Relaxed structures from a DFT study of Cu substituting for Sc at the coincidence interface of Al3Sc(111) with O-terminated α-quartz SiO2(0001)

They can include metastable forms and reference structures, such as a clean host or a free molecule. Learned potentials proposed many of the starting structures, and made any amorphous part.

A periodic cell (Al60CuO48Sc19Si20), relaxed in r2SCAN with the first 24 atoms held:
148
Lattice="8.6688 5.0049 0 -8.6688 5.0049 0 -0.9895 0.6145 26.0755" pbc="T T T"
Si -1.861 3.516 21.544
Si -6.321 6.066 21.567
Si 2.376 6.011 21.687
Si -1.43 8.113 21.749
O 2.099 2.583 21.96
O -2.145 4.993 22.058
O 1.904 7.372 22.425
O -1.345 9.436 22.685
O -1.459 2.54 22.798
O 2.559 5.065 23.048
O -6.461 5.19 22.994
O -0.917 7.055 22.97
Al 2.22 3.282 23.623
Al -2.137 5.674 23.707
Al 2.312 8.431 23.849
Sc 6.624 5.895 24.072
Al -0.446 3.307 24.202
Sc 0.767 5.935 24.161
Al -0.732 8.459 24.285
Al -3.807 3.241 24.42
Al 3.835 5.717 24.376
Sc -4.898 5.806 24.434
Al -7.719 5.936 24.428
Al -3.647 8.241 24.405
Sc -1.065 3.589 0.4
Al 3.333 6.021 0.434
Sc 1.829 8.48 0.445
Al 0.354 1.058 0.516
Al 1.853 3.582 0.501
Al 0.378 6.034 0.504
Al -1.099 8.564 0.484
Al -3.95 3.539 0.644
Al -5.403 6.008 0.586
Al 6.192 6.018 0.577
Al -2.52 6.066 0.62
Sc 4.69 3.498 0.655
Al -1.046 1.862 2.873
Sc 1.836 1.862 2.888
Al -5.406 4.344 2.908
Al -2.487 4.335 2.906
Al 0.381 4.357 2.868
Al 3.259 4.367 2.905
Al 6.174 4.362 2.939
Al -3.941 6.842 2.942
Sc 4.717 6.841 2.92
Sc -1.046 6.874 2.886
Al 1.834 6.855 2.878
Al 0.394 9.371 2.879
Al 0.394 2.686 5.248
Al 0.412 7.691 5.244
Al -2.484 2.677 5.274
Al 3.289 2.679 5.258
Al -6.825 5.177 5.253
Sc -3.929 5.165 5.275
Al -1.04 5.178 5.259
Sc 1.848 5.192 5.262
Al 4.735 5.188 5.29
Sc 7.624 5.186 5.267
Al -2.485 7.677 5.267
Al 3.296 7.673 5.284
Al 0.386 0.972 7.624
Sc -1.032 3.489 7.621
Al 1.861 3.529 7.61
Sc 4.734 3.488 7.624
Al -5.358 5.98 7.592
Al -2.501 5.98 7.631
Al 0.403 5.997 7.609
Al -1.041 8.498 7.611
Sc 1.857 8.481 7.634
Al -3.926 3.484 7.665
Al 3.312 5.998 7.693
Al 6.17 5.998 7.671
Sc 1.902 1.873 9.86
Sc -1.016 6.787 9.943
Al -5.39 4.325 10.005
Al -2.486 4.321 10.049
Al 6.203 4.348 10.021
Al 0.517 4.383 9.953
Al -3.908 6.795 9.989
Al 0.402 9.314 9.956
Al -0.994 1.716 10.057
Al 3.336 4.334 10.145
Sc 4.754 6.861 10.109
Al 1.858 6.761 10.254
Cu -0.93 3.484 11.699
Al -7.131 5.434 12.098
Al -2.388 7.739 12.136
Al 2.148 3.016 12.455
Sc -4.038 4.866 12.49
Al 6.953 5.359 12.499
Al 2.521 8.007 12.496
Al -0.038 6.717 12.658
O 0.637 3.559 13.192
O -8.665 5.177 13.25
O -3.369 6.693 13.262
O -4.574 2.964 13.408
O 6.017 6.152 13.713
O 1.118 7.854 13.739
O 3.226 3.178 13.838
O -0.573 5.685 13.96
Si 4.821 6.893 14.442
Si 0.157 4.373 14.51
Si -4.329 7.249 14.464
Si 0.403 9.157 14.482
O 3.701 5.859 14.983
O -4.927 5.845 15.067
O -0.91 8.603 15.202
O -0.806 3.362 15.324
O 1.343 4.807 15.515
O -7.35 4.97 15.525
O -3.432 7.944 15.595
O -3.326 2.751 15.712
Si 2.646 5.482 16.146
Si -6.004 5.528 16.245
Si -2.062 8.368 16.309
Si -1.965 3.237 16.425
O 2.25 6.868 16.903
O 6.31 4.759 17.049
O -2.244 4.689 17.066
O -6.222 6.873 17.119
O -5.456 4.351 17.187
O 3.241 4.425 17.229
O -1.575 7.238 17.351
O -1.503 2.186 17.57
Si 2.811 7.98 17.926
Si 2.816 3.125 18.096
Si -1.709 5.808 18.092
Si 6.972 5.706 18.172
O -0.281 10.053 18.577
O -0.263 5.386 18.667
O 4.133 7.42 18.651
O 1.514 3.472 18.98
O 1.673 8.299 19.023
O -4.62 7.762 19.086
O -2.786 5.902 19.287
O 5.992 5.753 19.466
Si 0.454 4.411 19.746
Si 0.569 9.257 19.694
Si 4.838 6.781 19.947
Si -3.781 6.84 20.132
O -0.646 3.479 20.462
O -0.389 8.259 20.535
O -7.398 5.392 20.585
O 1.173 5.378 20.836
O 3.732 6.002 20.838
O -3.195 2.927 20.85
O -4.821 5.904 20.959
O -2.887 7.763 21.143

A periodic cell (Al60O48Sc20Si20), relaxed in r2SCAN with the first 24 atoms held:
148
Lattice="8.6688 5.0049 0 -8.6688 5.0049 0 -0.9895 0.6145 26.0755" pbc="T T T"
Si -1.861 3.516 21.544
Si -6.321 6.066 21.567
Si 2.376 6.011 21.687
Si -1.43 8.113 21.749
O 2.099 2.583 21.96
O -2.145 4.993 22.058
O 1.904 7.372 22.425
O -1.345 9.436 22.685
O -1.459 2.54 22.798
O 2.559 5.065 23.048
O -6.461 5.19 22.994
O -0.917 7.055 22.97
Al 2.22 3.282 23.623
Al -2.137 5.674 23.707
Al 2.312 8.431 23.849
Sc 6.624 5.895 24.072
Al -0.446 3.307 24.202
Sc 0.767 5.935 24.161
Al -0.732 8.459 24.285
Al -3.807 3.241 24.42
Al 3.835 5.717 24.376
Sc -4.898 5.806 24.434
Al -7.719 5.936 24.428
Al -3.647 8.241 24.405
Sc -1.083 3.577 0.408
Al 3.313 6.009 0.434
Sc 1.808 8.468 0.444
Al 0.335 1.046 0.515
Al 1.831 3.573 0.505
Al 0.355 6.023 0.5
Al -1.119 8.553 0.483
Al -3.972 3.522 0.639
Sc 4.667 3.483 0.65
Al -5.419 5.99 0.591
Al 6.17 6.007 0.578
Al -2.542 6.053 0.624
Al -1.082 1.844 2.877
Sc 1.797 1.84 2.886
Al -5.442 4.321 2.906
Al -2.523 4.316 2.911
Al 0.345 4.337 2.874
Al 3.222 4.345 2.905
Al 6.136 4.341 2.936
Al -3.978 6.82 2.94
Al 1.797 6.834 2.879
Sc 4.682 6.82 2.921
Sc -1.083 6.853 2.886
Al 0.358 9.349 2.878
Al -6.878 5.149 5.249
Al 0.358 7.659 5.241
Al 3.23 2.645 5.257
Al -2.531 2.652 5.281
Al 0.34 2.657 5.259
Sc -3.987 5.137 5.278
Al -1.094 5.147 5.266
Sc 1.797 5.159 5.272
Al 4.685 5.158 5.283
Sc 7.574 5.157 5.266
Al -2.536 7.645 5.263
Al 3.245 7.642 5.282
Al 0.322 0.938 7.628
Sc 4.662 3.446 7.6
Al 1.794 3.491 7.63
Al -2.577 5.944 7.636
Al -5.44 5.952 7.599
Al 0.337 5.958 7.612
Sc 1.788 8.44 7.623
Al -1.106 8.46 7.599
Al -3.995 3.459 7.673
Sc -1.105 3.461 7.665
Al 3.255 5.962 7.681
Al 6.112 5.953 7.66
Sc 1.811 1.846 9.892
Sc -1.091 6.74 9.923
Al 0.333 9.254 9.949
Al -1.069 1.632 10.026
Al -5.484 4.282 9.975
Al 0.44 4.336 10.006
Al 6.114 4.277 9.96
Al -3.985 6.803 9.996
Al -2.626 4.319 10.103
Al 3.276 4.307 10.128
Sc 4.708 6.827 10.081
Al 1.805 6.719 10.231
Al -7.171 5.336 12.093
Al -2.366 7.713 12.174
Sc -1.032 3.318 12.284
Al 6.951 5.233 12.445
Al 2.285 2.879 12.455
Sc -4.26 4.962 12.496
Al -0.012 6.598 12.529
Al 2.478 7.928 12.487
O -8.676 5.092 13.275
O -3.264 6.624 13.342
O -2.373 1.639 13.391
O -4.643 2.998 13.452
O 0.794 3.137 13.463
O -0.479 5.236 13.619
O 1.064 7.713 13.738
O 3.401 3.224 13.792
Si 5.039 7.075 14.342
Si -4.244 7.24 14.49
Si 0.409 9.049 14.477
Si 0.455 4.291 14.559
O -4.97 5.86 15.014
O 4.201 5.884 15.065
O 1.689 5.099 15.15
O -0.895 8.508 15.237
O -2.995 3.007 15.493
O -7.331 4.86 15.527
O -0.389 3.562 15.718
O -3.407 7.869 15.706
Si 2.938 5.567 16.046
Si -6.018 5.534 16.213
Si -2.037 8.382 16.365
Si -1.793 3.386 16.491
O 2.465 6.939 16.774
O 6.351 4.83 16.997
O -2.219 4.81 17.093
O -6.264 6.903 17.053
O -5.4 4.431 17.206
O 3.253 4.423 17.152
O -1.533 7.343 17.49
O -1.551 2.253 17.617
Si 2.851 8.038 17.894
Si 2.82 3.134 18.047
Si 6.964 5.75 18.173
Si -1.676 5.882 18.164
O -0.294 10.107 18.595
O -0.229 5.411 18.685
O 4.136 7.483 18.675
O 1.616 8.294 18.902
O 1.535 3.501 18.951
O -4.615 7.748 19.031
O -2.76 5.918 19.344
O 5.955 5.751 19.441
Si 0.563 9.253 19.668
Si 0.468 4.408 19.752
Si 4.828 6.793 19.951
Si -3.788 6.868 20.134
O -0.648 3.477 20.446
O -0.387 8.258 20.524
O -7.355 5.354 20.562
O 1.173 5.367 20.85
O 3.716 6.001 20.815
O -3.194 2.92 20.861
O -4.82 5.928 20.955
O -2.897 7.806 21.132

A slab (Al60CuO48Sc19Si20, net moment 1.6 μB), relaxed in r2SCAN with the first 24 atoms held:
148
Lattice="8.6688 5.0049 0 -8.6688 5.0049 0 0 0 38.53" pbc="T T F"
Si -1.861 3.516 15.063
Si -6.321 6.066 15.087
Si 2.376 6.011 15.206
Si -1.43 8.113 15.268
O 2.099 2.583 15.479
O -2.145 4.993 15.578
O 1.904 7.372 15.944
O 7.324 4.431 16.205
O -1.459 2.54 16.318
O -6.461 5.19 16.513
O -0.917 7.055 16.489
O 2.559 5.065 16.567
Al 2.22 3.282 17.142
Al -2.137 5.674 17.226
Al 2.312 8.431 17.369
Sc 6.624 5.895 17.591
Al -0.446 3.307 17.721
Sc 0.767 5.935 17.681
Al -0.732 8.459 17.805
Al 0.95 0.931 17.948
Al -3.807 3.241 17.94
Al 5.022 3.236 17.925
Al 3.835 5.717 17.895
Sc -4.898 5.806 17.953
O -3.625 6.89 6.497
O 5.613 6.521 6.591
O 0.319 4.589 6.687
O 1.132 9.072 6.747
O 3.016 3.186 7.557
O 6.41 5.557 7.608
O 1.835 8.015 7.745
Si -4.37 7.159 7.884
O 1.748 2.621 8.001
Si 0.679 3.916 8.086
Si 5.179 6.473 8.148
Si 0.675 9.011 8.296
O 3.818 5.802 8.624
O -4.994 5.88 8.665
O -0.739 8.432 8.748
O -0.551 3.215 8.883
O -3.351 7.87 8.942
O 1.305 5.027 9.096
O -3.139 2.673 9.156
O -7.522 5.138 9.35
Si 2.667 5.577 9.722
Si -2.022 8.302 9.71
Si -6.056 5.65 9.839
Si -1.786 3.174 9.89
O 2.304 6.989 10.437
O -2.106 4.619 10.539
O 6.356 4.72 10.455
O 2.458 1.958 10.776
O -5.456 4.48 10.8
O 3.226 4.531 10.847
O -1.649 7.219 10.862
O -1.449 2.135 11.102
Si 2.853 8.083 11.473
Si 6.972 5.641 11.628
Si -1.724 5.784 11.573
Si 2.835 3.216 11.694
O 8.357 4.976 12.12
O 4.175 7.496 12.188
O -0.291 5.449 12.253
O 1.541 3.552 12.6
O 1.724 8.307 12.619
O 4.067 2.842 12.693
O -2.841 5.86 12.759
O 5.951 5.702 12.911
Si 0.579 9.247 13.227
Si 0.431 4.46 13.298
Si 4.848 6.76 13.435
Si -3.778 6.827 13.635
O -0.648 3.489 14
O -7.425 5.407 14.133
O -0.359 8.246 14.097
O 3.714 5.998 14.337
O -3.177 2.853 14.414
O 1.112 5.4 14.446
O -4.817 5.903 14.5
O -2.872 7.712 14.687
Sc -2.07 4.224 19.996
Al 2.331 6.655 20.021
Sc 0.826 9.114 20.046
Al -0.651 1.692 20.104
Al 0.843 4.217 20.103
Al 6.564 4.191 20.078
Al -0.626 6.667 20.103
Al 2.266 1.637 20.179
Al -4.954 4.171 20.239
Al -3.532 6.697 20.224
Al 5.188 6.651 20.173
Sc 3.682 4.128 20.251
Al -2.068 2.508 22.467
Sc 0.82 2.51 22.481
Al 3.712 2.483 22.541
Al -6.419 4.991 22.504
Al -3.507 4.983 22.508
Al -0.635 5.007 22.462
Al 2.241 5.012 22.499
Al 5.155 5.01 22.529
Al 8.045 5.012 22.472
Sc -2.064 7.522 22.487
Al 0.813 7.503 22.471
Sc 3.696 7.485 22.508
Al 0.812 0.839 24.839
Al -0.627 8.345 24.843
Al -3.515 3.34 24.86
Al -0.634 3.344 24.852
Al 2.252 3.341 24.859
Al 5.159 3.333 24.864
Sc -4.964 5.835 24.88
Al -2.072 5.844 24.865
Al 3.704 5.845 24.865
Sc 6.596 5.84 24.855
Sc 0.815 5.851 24.852
Al 2.259 8.342 24.861
Al -0.648 1.676 27.212
Al 2.26 1.675 27.213
Al -4.961 4.18 27.249
Sc -2.087 4.175 27.215
Al 0.795 4.191 27.229
Sc 3.694 4.178 27.205
Al 6.595 4.168 27.216
Al -0.629 6.668 27.248
Al 2.25 6.675 27.239
Al 5.152 6.672 27.222
Sc 0.809 9.181 27.201
Al -3.515 6.67 27.251
Sc 0.794 2.484 29.536
Al 3.704 2.529 29.545
Al -2.061 2.553 29.605
Al -6.407 4.956 29.578
Al 5.101 4.988 29.608
Al 8.063 5.025 29.581
Sc 3.743 7.471 29.568
Sc -2.051 7.558 29.603
Al -3.498 5.028 29.741
Al -0.619 5.027 29.679
Al 2.191 4.992 29.693
Al 0.835 7.468 29.725
Cu -5.207 6.037 31.46
Al 2.312 3.261 31.886
Al 3.602 5.731 31.938
Sc 6.588 5.857 31.879
Al 2.333 8.413 31.888
Al -0.452 8.551 31.919
Al 0.957 0.818 31.969
Al 5.021 3.373 31.966

A slab (Al60CuO48Sc19Si20, net moment 1.6 μB), relaxed in r2SCAN with the first 24 atoms held:
148
Lattice="8.6688 5.0049 0 -8.6688 5.0049 0 0 0 38.53" pbc="T T F"
Si -1.861 3.516 15.063
Si -6.321 6.066 15.087
Si 2.376 6.011 15.206
Si -1.43 8.113 15.268
O 2.099 2.583 15.479
O -2.145 4.993 15.578
O 1.904 7.372 15.944
O 7.324 4.431 16.205
O -1.459 2.54 16.318
O -6.461 5.19 16.513
O -0.917 7.055 16.489
O 2.559 5.065 16.567
Al 2.22 3.282 17.142
Al -2.137 5.674 17.226
Al 2.312 8.431 17.369
Sc 6.624 5.895 17.591
Al -0.446 3.307 17.721
Sc 0.767 5.935 17.681
Al -0.732 8.459 17.805
Al 0.95 0.931 17.948
Al -3.807 3.241 17.94
Al 5.022 3.236 17.925
Al 3.835 5.717 17.895
Sc -4.898 5.806 17.953
O -3.618 6.887 6.501
O 5.616 6.52 6.591
O 0.321 4.587 6.686
O 1.128 9.074 6.746
O 3.017 3.184 7.555
O 6.413 5.556 7.61
O 1.832 8.016 7.743
Si -4.369 7.158 7.884
O 1.75 2.619 8.003
Si 0.681 3.915 8.086
Si 5.18 6.472 8.148
Si 0.673 9.011 8.296
O 3.819 5.802 8.624
O -4.994 5.879 8.665
O -0.74 8.431 8.749
O -0.55 3.216 8.882
O -3.351 7.869 8.944
O 1.307 5.028 9.094
O -3.138 2.673 9.155
O -7.523 5.138 9.349
Si 2.668 5.577 9.721
Si -2.022 8.302 9.711
Si -6.056 5.65 9.839
Si -1.785 3.175 9.89
O 2.304 6.989 10.436
O -2.106 4.62 10.539
O 6.356 4.72 10.456
O 2.457 1.958 10.775
O -5.457 4.481 10.8
O 3.227 4.532 10.847
O -1.649 7.22 10.864
O -1.449 2.136 11.102
Si 2.853 8.083 11.473
Si 6.972 5.642 11.628
Si -1.724 5.784 11.573
Si 2.835 3.216 11.694
O 8.357 4.977 12.121
O 4.175 7.497 12.188
O -0.291 5.448 12.253
O 1.542 3.553 12.6
O 1.723 8.306 12.618
O 4.067 2.842 12.693
O -2.841 5.86 12.759
O 5.951 5.703 12.911
Si 0.579 9.247 13.227
Si 0.431 4.46 13.298
Si 4.847 6.761 13.435
Si -3.778 6.827 13.635
O -0.648 3.489 14
O -7.424 5.407 14.133
O -0.358 8.246 14.097
O 3.714 5.997 14.336
O -3.177 2.854 14.414
O 1.112 5.399 14.446
O -4.817 5.903 14.5
O -2.872 7.712 14.686
Sc -2.07 4.222 19.998
Al 2.33 6.654 20.025
Sc 0.824 9.113 20.043
Al -0.652 1.692 20.104
Al 0.844 4.217 20.101
Al 6.563 4.189 20.078
Al -0.625 6.666 20.102
Al 2.265 1.635 20.179
Sc 3.681 4.125 20.247
Al -4.956 4.169 20.241
Al -3.531 6.698 20.224
Al 5.187 6.651 20.177
Al -2.068 2.51 22.469
Sc 0.817 2.511 22.486
Al 3.71 2.48 22.533
Al -6.42 4.992 22.499
Al -3.506 4.985 22.511
Al -0.636 5.005 22.461
Al 2.238 5.011 22.495
Al 5.156 5.009 22.526
Al 8.043 5.011 22.467
Sc -2.066 7.519 22.491
Al 0.812 7.5 22.468
Sc 3.7 7.487 22.526
Al 0.812 0.846 24.841
Sc 0.807 5.844 24.843
Sc 6.602 5.839 24.843
Al -0.625 8.341 24.84
Al -3.514 3.343 24.888
Al -0.64 3.34 24.87
Al 2.244 3.342 24.86
Al 5.161 3.332 24.861
Sc -4.972 5.843 24.863
Al -2.079 5.838 24.876
Al 3.706 5.845 24.871
Al 2.256 8.344 24.86
Al -0.659 1.677 27.242
Al 2.25 1.669 27.23
Sc 3.704 4.161 27.173
Al 6.586 4.173 27.22
Al -3.532 6.659 27.241
Sc 0.803 9.195 27.165
Al -4.962 4.146 27.272
Sc -2.053 4.191 27.264
Al 0.813 4.191 27.259
Al -0.622 6.677 27.254
Al 2.284 6.696 27.25
Al 5.123 6.7 27.269
Al 2.288 5.063 29.503
Al 0.867 7.525 29.504
Sc 0.777 2.442 29.63
Al -2.164 2.495 29.617
Al 3.655 2.596 29.567
Al -6.367 4.927 29.561
Al -3.586 4.947 29.619
Al 8.08 4.932 29.563
Al 5.09 5.093 29.563
Sc -2.156 7.524 29.623
Al -0.618 5.021 29.795
Cu 1.155 6.046 31.452
Al 3.7 5.974 31.839
Al 2.372 8.288 31.83
Al 0.902 0.549 31.947
Al 2.22 3.602 31.878
Sc 6.7 5.742 31.868
Sc -5.005 6.003 31.868
Al -0.434 8.186 31.871
Al 4.945 3.567 31.961
